Relaxed structures from a DFT study of these cases:
- an O vacancy with added S near the interface of SiO2 on Si3N4
- an O vacancy near the interface of SiO2 on Si3N4

They can include metastable forms and reference structures, such as a clean host or a free molecule. Learned potentials proposed many of the starting structures, and made any amorphous part.

A periodic cell (H11N81O74SSi97, charge -1, net moment 1 μB), relaxed in r2SCAN:
264
Lattice="11.3 0 0 0 11.3 0 0.0291 0.0511 25.4063" pbc="T T T"
O 6.303 10.118 0.121
Si 6.874 8.6 0.233
N 1.79 6.45 0.335
Si 3.217 9.704 0.311
O 10.519 10.565 0.312
O 9.009 5.887 0.354
N 10.718 7.845 0.416
Si 9.641 2.231 0.68
O 5.005 5.896 0.771
N 4.191 8.335 0.798
O 11.096 2.927 0.912
N 1.681 9.236 0.884
Si 1.166 1.996 1.042
Si 6.139 4.776 1.077
N 3.785 11.117 1.082
N 8.317 3.081 1.286
Si 3.485 3.822 1.332
Si 5.52 10.888 1.275
Si 10.015 6.597 1.41
N 6.282 1.017 1.597
O 2.566 2.523 1.652
N 5.099 3.49 1.707
N 9.273 0.843 1.808
N 6.639 7.931 1.808
Si 10.638 11.103 1.88
N 11.208 5.486 1.994
Si 1.531 6.113 1.965
Si 7.787 1.575 2.068
N 0.691 0.861 2.198
N 2.728 4.962 2.338
N 7.123 5.264 2.423
Si 5.04 8.376 2.361
Si 1.32 9.146 2.592
Si 5.524 2.13 2.714
Si 8.048 3.873 2.803
N 10.996 9.742 2.847
N 5.221 10.013 2.782
N 9.164 7.1 2.893
Si 3.771 10.974 2.881
Si 7.408 6.91 2.956
H 10.275 9.037 2.965
N 1.505 7.497 3.091
N 7.084 2.523 3.401
H 3.665 6.808 3.449
Si 10.996 4.6 3.462
N 2.396 10.147 3.513
N 4.333 1.2 3.603
N 0.899 3.414 3.731
N 9.5 3.836 3.74
N 4.414 7.447 3.668
Si 0.724 1.686 3.815
Si 2.42 4.236 3.862
H 9.752 1.898 4.103
N 10.473 1.268 4.42
Si 9.683 6.717 4.539
N 11.181 5.977 4.637
N 6.835 7.391 4.569
N 2.458 5.589 4.834
Si 1.4 6.851 4.758
N 1.971 1.121 4.873
N 3.543 3.471 4.852
Si 3.548 1.827 5.054
N 8.448 5.561 5.102
Si 1.898 10.7 5.097
H 7.44 2.433 5.214
Si 5.246 7.182 5.153
Si 9.032 4.025 5.463
N 0.327 10.413 5.668
Si 10.285 0.318 5.771
N 9.285 7.785 5.844
Si 7.795 6.855 5.917
N 8.093 2.694 5.961
N 4.913 5.658 5.992
Si 3.408 4.804 6.07
N 1.85 7.708 6.212
N 3.074 10.144 6.243
N 8.925 10.688 6.267
H 10.857 5.007 6.387
H 5.546 10.663 6.434
N 5.063 8.267 6.544
N 4.169 1.533 6.643
N 10.162 4.325 6.669
Si 3.356 8.519 6.792
Si 9.301 9.092 6.894
Si 4.279 11.147 6.973
N 10.74 0.871 7.3
N 2.228 5.19 7.414
Si 5.808 5.274 7.418
N 7.023 6.574 7.399
Si 0.362 10.656 7.373
Si 7.471 2.498 7.556
N 6.126 3.576 7.66
Si 1.817 6.803 7.749
N 7.702 9.174 7.744
Si 7.982 10.911 7.742
Si 6.332 8.146 7.841
N 6.809 0.881 7.897
Si 4.563 2.741 7.942
N 10.765 9.307 7.961
N 1.626 0.223 8.151
N 0.549 3.177 8.304
Si 10.234 3.821 8.263
N 3.158 7.711 8.332
Si 0.525 1.513 8.412
N 8.93 2.728 8.518
Si 1.914 4.094 8.665
N 4.213 10.881 8.703
N 3.184 3.082 8.918
N 4.924 5.566 8.85
N 0.581 6.984 8.973
Si 5.652 0.461 9.211
N 8.882 11.184 9.186
Si 0.24 8.634 9.319
Si 4.297 7.031 9.435
Si 2.599 10.995 9.44
N 5.615 8.174 9.458
Si 9.405 1.482 9.594
N 10.198 4.898 9.603
H 5.303 5.006 9.607
N 5.095 1.948 9.664
N 1.691 9.58 9.902
N 11.085 1.276 9.981
H 9.345 4.876 10.141
N 1.676 4.843 10.216
Si 0.232 5.769 10.222
N 6.448 10.708 10.288
Si 3.58 2.311 10.407
N 2.412 0.999 10.679
Si 8.043 11.203 10.663
Si 5.865 9.19 10.815
N 10.895 8.711 10.91
N 8.424 1.602 10.987
N 3.846 6.527 11.037
H 8.787 7.071 11.068
Si 0.669 0.902 11.377
Si 2.922 5.035 11.368
Si 1.16 9.248 11.493
N 3.677 3.491 11.726
Si 9.971 7.565 11.781
N 11.157 6.276 11.867
O 7.041 8.78 11.912
N 4.467 9.226 11.912
N 8.754 10.763 12.201
Si 3.754 7.681 12.312
N 0.886 10.707 12.313
N 2.028 8.05 12.438
Si 9.107 1.179 12.47
N 10.777 1.673 12.592
O 2.24 5.439 12.809
O 5.597 4.795 12.913
Si 1.151 6.631 12.949
Si 7.497 9.954 12.988
N 6.18 11.101 13.036
Si 4.558 3.553 13.248
N 9.619 8.188 13.34
Si 4.69 10.3 13.29
H 10.182 9.01 13.534
O 5.566 2.347 13.598
O 8.137 1.62 13.721
S 3.303 0.501 13.761
N 4.649 7.089 13.75
Si 6.003 6.002 13.901
O 7.456 6.786 13.902
Si 1.457 10.806 13.908
Si 6.585 1.179 13.972
Si 0.025 1.96 14.16
O 1.25 3.004 14.152
O 0.827 6.869 14.538
Si 8.422 7.964 14.535
O 3.63 3.719 14.635
O 0.529 0.519 14.739
O 1.386 9.435 14.717
N 7.603 9.472 14.654
N 4.884 9.57 14.872
Si 4.517 7.957 15.231
O 10.274 2.459 15.27
O 6.184 5.19 15.31
Si 2.251 3.274 15.405
O 6.425 0.56 15.485
Si 1.498 8.02 15.474
Si 6.311 10.219 15.621
O 3.04 7.705 15.821
O 9.113 7.771 15.984
O 2.354 1.867 16.265
O 5.611 7.422 16.338
O 1.497 4.352 16.426
Si 6.308 5.988 16.704
Si 10.232 2.085 16.841
O 10.477 5.771 16.827
O 0.808 8.197 16.919
O 8.73 1.621 17.138
Si 9.285 6.778 17.242
O 6.167 9.966 17.233
O 0.026 0.998 17.308
O 7.8 6.104 17.338
Si 1.633 0.9 17.395
Si 0.22 4.684 17.419
O 1.913 10.576 17.483
O 10.6 3.391 17.697
O 5.441 5.14 17.733
Si 1.191 9.244 18.11
O 4.653 2.794 18.34
Si 7.955 1.804 18.533
O 7.25 3.262 18.591
Si 5.828 10.773 18.602
O 4.367 0.16 18.734
O 6.822 0.712 18.691
Si 5.769 3.914 18.716
O 9.656 7.482 18.672
O 11.062 9.695 18.732
O 2.238 1.558 18.753
O 0.656 5.186 18.883
Si 3.813 1.64 19.113
O 2.076 8.415 19.216
Si 9.96 8.828 19.546
O 9.04 1.487 19.682
O 8.543 9.564 19.761
O 6.02 9.847 19.927
O 5.706 4.612 20.164
O 3.824 6.563 20.205
Si 0.754 4.988 20.488
Si 2.501 7.478 20.493
O 3.939 2.115 20.653
O 1.853 3.815 20.691
Si 7.359 9.838 20.85
O 1.318 6.447 20.967
O 10.593 8.727 21.048
Si 4.824 5.609 21.079
Si 8.968 0.984 21.219
O 10.664 4.538 21.255
Si 3.135 3.238 21.494
O 7.662 11.323 21.481
O 10.237 0.05 21.58
O 2.896 8.46 21.728
O 8.964 2.405 22.003
O 3.983 4.539 21.969
O 5.797 6.525 21.96
O 7.265 8.703 22.001
Si 10.833 9.947 22.127
Si 10.051 3.544 22.433
O 1.113 10.252 22.351
O 2.655 2.438 22.786
Si 6.813 7.388 22.868
O 11.289 2.661 22.96
Si 2.184 9.202 22.967
O 8.097 6.471 23.261
O 10.122 9.456 23.484
Si 1.404 2.913 23.665
O 9.343 4.322 23.668
O 1.449 4.595 23.728
O 1.268 8.139 23.786
O 3.67 6.522 23.989
O 3.214 9.823 24.062
Si 8.339 5.348 24.426
N 6.11 7.764 24.378
Si 2.533 5.482 24.574
H 9.538 1.808 24.71
O 1.502 1.848 24.882
O 6.93 4.744 25.003
Si 4.703 7.14 25.12
Si 9.964 9.25 25.08
O 3.346 4.219 25.183
O 8.442 8.866 25.325
Si 1.074 7.971 25.382

A periodic cell (H11N81O74SSi97, charge -2), relaxed in r2SCAN:
264
Lattice="11.3 0 0 0 11.3 0 0.0291 0.0511 25.4063" pbc="T T T"
O 6.292 10.087 0.099
Si 6.869 8.572 0.221
N 1.767 6.433 0.319
Si 3.214 9.668 0.303
O 10.517 10.548 0.3
O 8.997 5.887 0.352
N 10.705 7.832 0.412
Si 9.637 2.213 0.673
O 5.007 5.868 0.749
N 4.186 8.298 0.781
O 11.093 2.912 0.886
N 1.678 9.211 0.885
Si 1.162 1.981 1.029
Si 6.142 4.753 1.07
N 3.783 11.079 1.062
N 8.318 3.065 1.283
Si 3.481 3.813 1.321
Si 5.519 10.861 1.258
Si 10.005 6.588 1.419
N 6.286 0.993 1.561
O 2.56 2.513 1.63
N 5.098 3.465 1.671
N 9.27 0.822 1.792
N 6.641 7.897 1.789
Si 10.637 11.084 1.872
N 11.195 5.474 1.991
Si 1.518 6.1 1.956
Si 7.782 1.553 2.056
N 0.683 0.845 2.178
N 2.719 4.962 2.313
Si 5.041 8.337 2.344
N 7.118 5.242 2.424
Si 1.321 9.118 2.602
Si 5.515 2.103 2.681
Si 8.04 3.849 2.806
N 10.997 9.723 2.837
N 5.225 9.973 2.755
N 9.161 7.085 2.903
Si 3.769 10.921 2.858
Si 7.408 6.891 2.959
H 10.271 9.03 2.986
N 1.514 7.469 3.093
N 7.072 2.493 3.385
H 3.688 6.754 3.433
N 4.336 1.138 3.529
Si 10.985 4.598 3.47
N 2.399 10.117 3.52
N 0.888 3.405 3.705
N 9.482 3.837 3.749
N 4.417 7.417 3.652
Si 0.703 1.679 3.796
Si 2.425 4.22 3.834
H 9.736 1.903 4.105
N 10.454 1.26 4.405
N 11.186 5.976 4.636
Si 9.693 6.728 4.566
N 6.837 7.38 4.56
N 3.627 3.44 4.665
N 1.962 1.114 4.822
Si 1.426 6.814 4.774
Si 3.542 1.808 4.928
N 2.449 5.521 4.866
Si 5.245 7.17 5.149
Si 1.901 10.702 5.109
N 8.479 5.572 5.156
H 7.389 2.47 5.258
Si 9.034 4.016 5.484
N 0.32 10.429 5.67
Si 10.267 0.342 5.785
N 9.276 7.828 5.84
Si 7.798 6.877 5.924
N 8.058 2.715 5.992
N 4.93 5.657 5.967
Si 3.459 4.709 6.089
N 1.873 7.699 6.205
H 10.973 4.872 6.333
N 3.092 10.176 6.264
N 8.892 10.736 6.289
N 4.17 1.547 6.507
N 5.064 8.273 6.528
H 5.554 10.671 6.536
N 10.247 4.229 6.627
Si 3.361 8.537 6.792
Si 9.276 9.137 6.906
Si 4.288 11.214 7.021
N 10.75 0.901 7.296
Si 5.812 5.306 7.416
N 7.026 6.603 7.404
Si 0.353 10.672 7.376
Si 4.362 3.024 7.473
N 2.251 5.188 7.456
Si 7.429 2.529 7.604
N 6.073 3.588 7.661
N 7.682 9.204 7.744
Si 1.842 6.794 7.758
Si 6.321 8.17 7.841
Si 7.922 10.954 7.782
N 6.76 0.949 8.011
N 10.761 9.322 7.964
N 1.618 0.223 8.156
Si 10.304 3.796 8.247
N 0.638 3.163 8.325
N 3.164 7.74 8.335
Si 0.53 1.509 8.436
N 8.934 2.766 8.522
Si 2.042 4.04 8.703
N 4.919 5.591 8.841
N 4.192 11.057 8.757
N 3.381 3.015 8.932
N 0.615 7.01 8.988
N 8.9 11.202 9.172
Si 0.257 8.656 9.32
Si 5.623 0.558 9.423
Si 4.29 7.042 9.442
N 5.606 8.177 9.455
Si 2.58 11.068 9.479
Si 9.386 1.508 9.592
H 5.194 4.932 9.559
N 10.26 4.889 9.571
N 1.696 9.617 9.918
N 11.054 1.294 9.985
H 9.365 4.961 10.032
N 1.722 4.824 10.228
Si 0.282 5.765 10.202
N 6.523 10.623 10.24
N 5.218 1.722 10.479
Si 3.685 2.288 10.517
N 2.337 1.072 10.692
Si 8.069 11.184 10.655
Si 5.891 9.174 10.817
N 10.895 8.73 10.907
N 8.417 1.591 10.987
N 3.838 6.546 11.049
H 8.801 7.068 11.043
Si 0.654 0.946 11.375
Si 2.922 5.052 11.415
Si 1.15 9.285 11.499
N 3.633 3.532 11.799
N 11.178 6.286 11.844
Si 9.984 7.566 11.759
O 7.039 8.755 11.948
N 4.478 9.238 11.908
N 8.769 10.76 12.21
Si 3.751 7.705 12.313
N 0.852 10.737 12.321
Si 9.1 1.186 12.467
N 2.025 8.092 12.456
N 10.762 1.709 12.597
O 2.238 5.49 12.844
O 5.617 4.799 12.928
Si 1.142 6.67 12.949
Si 7.499 9.961 12.985
N 6.19 11.109 13.042
Si 4.563 3.566 13.268
N 9.632 8.176 13.327
Si 4.695 10.32 13.273
H 10.171 9.021 13.495
O 8.139 1.631 13.723
O 5.558 2.373 13.69
S 3.296 0.508 13.756
N 4.653 7.103 13.754
Si 6.004 6.014 13.905
O 7.466 6.782 13.917
Si 1.44 10.832 13.904
Si 6.585 1.193 13.97
Si 0.018 1.993 14.158
O 1.243 3.038 14.162
O 0.798 6.9 14.539
Si 8.434 7.968 14.523
O 0.529 0.558 14.744
O 3.63 3.753 14.667
O 1.344 9.473 14.737
N 7.618 9.473 14.653
N 4.89 9.587 14.867
Si 4.511 7.979 15.225
O 10.274 2.488 15.283
O 6.174 5.213 15.324
Si 2.252 3.295 15.409
O 6.447 0.562 15.488
Si 1.48 8.048 15.465
Si 6.324 10.225 15.605
O 3.025 7.739 15.803
O 9.126 7.775 15.977
O 2.35 1.884 16.27
O 1.491 4.362 16.443
O 5.58 7.441 16.358
Si 6.29 6.013 16.711
Si 10.235 2.091 16.844
O 10.455 5.76 16.834
O 0.802 8.199 16.923
O 8.735 1.617 17.142
Si 9.277 6.787 17.237
O 6.183 9.97 17.225
O 0.025 0.999 17.312
O 7.783 6.135 17.349
Si 1.632 0.905 17.386
Si 0.209 4.685 17.424
O 1.914 10.58 17.486
O 10.601 3.387 17.72
O 5.437 5.153 17.746
Si 1.191 9.247 18.107
O 4.656 2.792 18.329
Si 7.955 1.805 18.531
O 7.252 3.265 18.584
Si 5.833 10.772 18.589
O 4.371 0.157 18.723
O 6.821 0.716 18.7
Si 5.769 3.914 18.707
O 9.656 7.489 18.667
O 11.065 9.703 18.737
O 2.24 1.554 18.751
O 0.642 5.199 18.888
Si 3.816 1.637 19.1
O 2.072 8.412 19.217
Si 9.961 8.831 19.54
O 9.035 1.489 19.687
O 8.544 9.57 19.757
O 6.02 9.845 19.918
O 5.702 4.595 20.165
O 3.819 6.554 20.198
Si 0.748 4.984 20.488
Si 2.496 7.47 20.488
O 3.941 2.113 20.641
O 1.847 3.809 20.68
Si 7.356 9.833 20.843
O 1.317 6.44 20.972
O 10.588 8.722 21.044
Si 4.818 5.598 21.071
Si 8.962 0.979 21.221
O 10.66 4.531 21.256
Si 3.129 3.23 21.482
O 7.657 11.316 21.483
O 10.232 0.045 21.579
O 2.892 8.449 21.724
O 5.797 6.514 21.944
O 8.956 2.4 22.008
O 3.975 4.531 21.962
O 7.263 8.689 21.988
Si 10.828 9.94 22.123
O 1.109 10.242 22.343
Si 10.05 3.534 22.434
O 2.65 2.424 22.77
O 11.287 2.642 22.946
Si 6.814 7.372 22.856
Si 2.174 9.187 22.963
O 8.098 6.454 23.247
O 10.116 9.445 23.476
Si 1.402 2.896 23.655
O 9.354 4.317 23.671
O 1.439 4.578 23.71
O 1.251 8.131 23.779
O 3.658 6.503 23.975
O 3.208 9.799 24.053
Si 8.341 5.34 24.425
N 6.106 7.738 24.362
Si 2.517 5.467 24.565
H 9.524 1.795 24.701
O 1.5 1.827 24.866
O 6.935 4.726 24.992
Si 4.699 7.111 25.103
Si 9.957 9.235 25.073
O 3.331 4.204 25.168
O 8.433 8.851 25.3
Si 1.061 7.957 25.378

A periodic cell (H11N81O74SSi97, charge -1, net moment 1 μB), relaxed in r2SCAN:
264
Lattice="11.3 0 0 0 11.3 0 0.0291 0.0511 25.4063" pbc="T T T"
O 6.312 10.15 0.126
Si 6.874 8.627 0.237
N 1.804 6.479 0.332
Si 3.219 9.743 0.299
O 10.505 10.594 0.315
O 9.008 5.91 0.359
N 10.726 7.869 0.419
Si 9.642 2.263 0.684
O 4.997 5.934 0.788
N 4.193 8.377 0.807
O 11.096 2.958 0.925
N 1.68 9.278 0.864
Si 1.162 2.02 1.049
Si 6.132 4.813 1.082
N 3.789 11.159 1.072
N 8.316 3.112 1.283
Si 3.488 3.836 1.312
Si 5.521 10.925 1.27
Si 10.021 6.621 1.405
N 6.281 1.054 1.6
O 2.572 2.54 1.648
N 5.098 3.523 1.713
N 9.273 0.878 1.82
N 6.638 7.972 1.823
Si 10.63 11.133 1.88
N 11.219 5.512 1.987
Si 1.54 6.14 1.957
Si 7.787 1.61 2.069
N 0.686 0.888 2.208
N 2.727 4.966 2.323
N 7.122 5.294 2.425
Si 5.042 8.427 2.372
Si 1.317 9.199 2.567
Si 5.531 2.168 2.716
Si 8.053 3.905 2.801
N 10.992 9.773 2.843
N 5.22 10.069 2.786
N 9.167 7.113 2.893
Si 3.768 11.033 2.873
Si 7.41 6.936 2.953
H 10.279 9.06 2.954
N 1.495 7.549 3.065
N 7.087 2.559 3.404
Si 11.001 4.618 3.444
H 3.639 6.904 3.483
N 2.397 10.194 3.49
N 4.32 1.276 3.614
N 0.9 3.429 3.728
N 9.512 3.85 3.724
N 4.427 7.497 3.69
Si 0.726 1.698 3.832
Si 2.405 4.249 3.845
H 9.741 1.859 4.112
N 10.488 1.276 4.453
Si 9.681 6.718 4.535
N 11.187 5.997 4.626
N 6.853 7.385 4.579
N 2.446 5.677 4.722
Si 1.368 6.925 4.723
N 1.984 1.144 4.89
N 3.46 3.53 4.979
Si 3.548 1.867 5.101
N 8.463 5.549 5.112
Si 1.921 10.716 5.093
H 7.447 2.448 5.218
Si 5.27 7.215 5.165
Si 9.064 4.015 5.457
N 0.36 10.401 5.663
Si 10.322 0.307 5.799
N 9.298 7.773 5.845
Si 7.815 6.845 5.926
N 8.115 2.693 5.956
Si 3.336 4.993 5.959
N 4.898 5.668 6.017
N 1.879 7.703 6.206
N 3.122 10.138 6.196
H 5.614 10.701 6.266
N 8.964 10.665 6.275
H 10.9 4.981 6.371
N 10.218 4.283 6.644
N 5.1 8.282 6.556
N 4.226 1.53 6.654
Si 3.386 8.529 6.795
Si 9.34 9.071 6.906
Si 4.365 11.116 6.9
N 10.782 0.838 7.329
N 2.305 5.166 7.362
Si 5.829 5.264 7.433
N 7.034 6.554 7.398
Si 0.398 10.625 7.379
Si 7.523 2.473 7.555
N 6.117 3.542 7.624
Si 1.853 6.789 7.74
N 7.739 9.152 7.755
Si 8.045 10.89 7.761
N 6.853 0.848 7.884
Si 6.364 8.138 7.866
N 10.806 9.266 7.946
N 1.674 0.173 8.138
Si 4.726 2.546 8.066
N 0.646 3.126 8.242
Si 10.31 3.758 8.236
N 3.196 7.684 8.313
Si 0.576 1.461 8.465
N 8.977 2.692 8.511
Si 2.002 4.043 8.623
N 4.304 10.787 8.608
N 4.936 5.54 8.847
N 3.333 3.1 8.867
N 0.61 6.944 8.936
Si 5.71 0.346 9.194
N 8.931 11.159 9.205
Si 0.286 8.604 9.316
Si 4.319 7.01 9.444
Si 2.676 10.933 9.408
N 5.643 8.135 9.472
Si 9.453 1.464 9.643
N 10.256 4.844 9.566
H 5.277 4.959 9.605
N 5.178 1.851 9.655
N 1.736 9.529 9.886
N 11.132 1.307 10.025
H 9.437 4.741 10.148
N 1.738 4.823 10.148
Si 0.273 5.727 10.191
N 6.493 10.631 10.284
Si 3.643 2.248 10.389
N 2.604 0.902 10.576
Si 8.073 11.166 10.677
Si 5.876 9.141 10.847
N 10.911 8.695 10.887
N 8.391 1.57 10.979
N 3.858 6.508 11.031
H 8.806 7.049 11.021
Si 2.946 5.003 11.343
Si 0.746 1.114 11.512
Si 1.157 9.291 11.488
N 3.706 3.461 11.687
Si 9.984 7.543 11.749
N 11.177 6.25 11.819
N 4.46 9.199 11.906
O 7.031 8.735 11.951
N 8.712 10.752 12.237
Si 3.736 7.663 12.31
N 0.87 10.747 12.291
N 2.02 8.048 12.428
Si 9.01 1.187 12.515
N 10.597 1.714 12.67
O 2.24 5.417 12.766
O 5.568 4.759 12.932
Si 1.154 6.617 12.921
Si 7.457 9.94 13.009
N 6.13 11.074 13.04
Si 4.508 3.53 13.257
N 9.607 8.145 13.315
Si 4.642 10.277 13.297
H 10.173 8.966 13.518
O 5.475 2.31 13.634
O 8.019 1.627 13.743
N 4.622 7.059 13.75
S 3.268 0.472 13.788
Si 5.976 5.974 13.911
O 7.433 6.75 13.904
Si 1.39 10.825 13.895
Si 6.497 1.147 13.999
Si 11.236 1.989 14.177
O 1.152 3.055 14.194
O 0.805 6.846 14.507
Si 8.407 7.931 14.516
O 3.561 3.721 14.624
O 0.488 0.55 14.741
O 1.283 9.438 14.697
N 7.578 9.438 14.664
N 4.857 9.536 14.874
Si 4.473 7.932 15.226
O 10.224 2.479 15.336
O 6.151 5.174 15.327
Si 2.188 3.279 15.413
Si 1.442 8.023 15.442
O 6.364 0.515 15.508
Si 6.277 10.174 15.634
O 2.985 7.711 15.791
O 9.106 7.737 15.963
O 2.316 1.87 16.268
O 5.549 7.402 16.352
O 1.475 4.355 16.471
Si 6.267 5.98 16.716
Si 10.21 2.077 16.889
O 10.428 5.736 16.853
O 0.77 8.182 16.903
O 8.708 1.603 17.176
Si 9.252 6.768 17.243
O 11.299 0.974 17.334
O 6.141 9.933 17.252
Si 1.606 0.888 17.388
O 7.757 6.118 17.352
Si 0.19 4.67 17.451
O 1.895 10.562 17.468
O 10.599 3.366 17.77
O 5.409 5.13 17.751
Si 1.169 9.23 18.088
O 4.63 2.781 18.352
Si 7.923 1.794 18.557
O 7.22 3.253 18.611
Si 5.803 10.755 18.612
O 4.344 0.143 18.75
O 6.797 0.695 18.714
Si 5.741 3.904 18.729
O 9.621 7.49 18.668
O 11.048 9.689 18.727
O 2.215 1.537 18.754
O 0.624 5.214 18.906
Si 3.786 1.625 19.117
O 2.054 8.401 19.202
Si 9.941 8.832 19.54
O 9.006 1.497 19.714
O 8.531 9.58 19.771
O 6.001 9.838 19.945
O 5.683 4.605 20.18
O 3.815 6.571 20.211
Si 0.734 5.003 20.503
Si 2.487 7.484 20.486
O 3.907 2.112 20.658
O 1.823 3.82 20.704
Si 7.344 9.844 20.857
O 1.314 6.455 20.99
O 10.578 8.737 21.047
Si 4.807 5.613 21.087
Si 8.944 0.989 21.244
O 10.644 4.555 21.278
Si 3.113 3.244 21.493
O 7.643 11.323 21.508
O 10.22 0.062 21.599
O 2.889 8.48 21.713
O 8.946 2.409 22.035
O 3.956 4.549 21.976
O 5.783 6.523 21.977
O 7.257 8.706 22.008
Si 10.823 9.956 22.122
O 1.103 10.266 22.349
Si 10.034 3.553 22.446
O 2.642 2.451 22.796
Si 6.802 7.396 22.872
O 11.275 2.677 22.977
Si 2.183 9.221 22.953
O 8.09 6.485 23.268
O 10.123 9.463 23.489
Si 1.393 2.93 23.67
O 9.333 4.331 23.688
O 1.44 4.612 23.745
O 1.275 8.154 23.779
O 3.676 6.551 23.992
O 3.217 9.844 24.05
Si 8.334 5.367 24.433
N 6.109 7.787 24.388
Si 2.538 5.504 24.565
H 9.547 1.826 24.719
O 1.492 1.866 24.891
O 6.919 4.775 25.013
Si 4.699 7.173 25.129
Si 9.964 9.271 25.082
O 3.363 4.242 25.167
O 8.446 8.882 25.343
Si 1.081 7.997 25.373
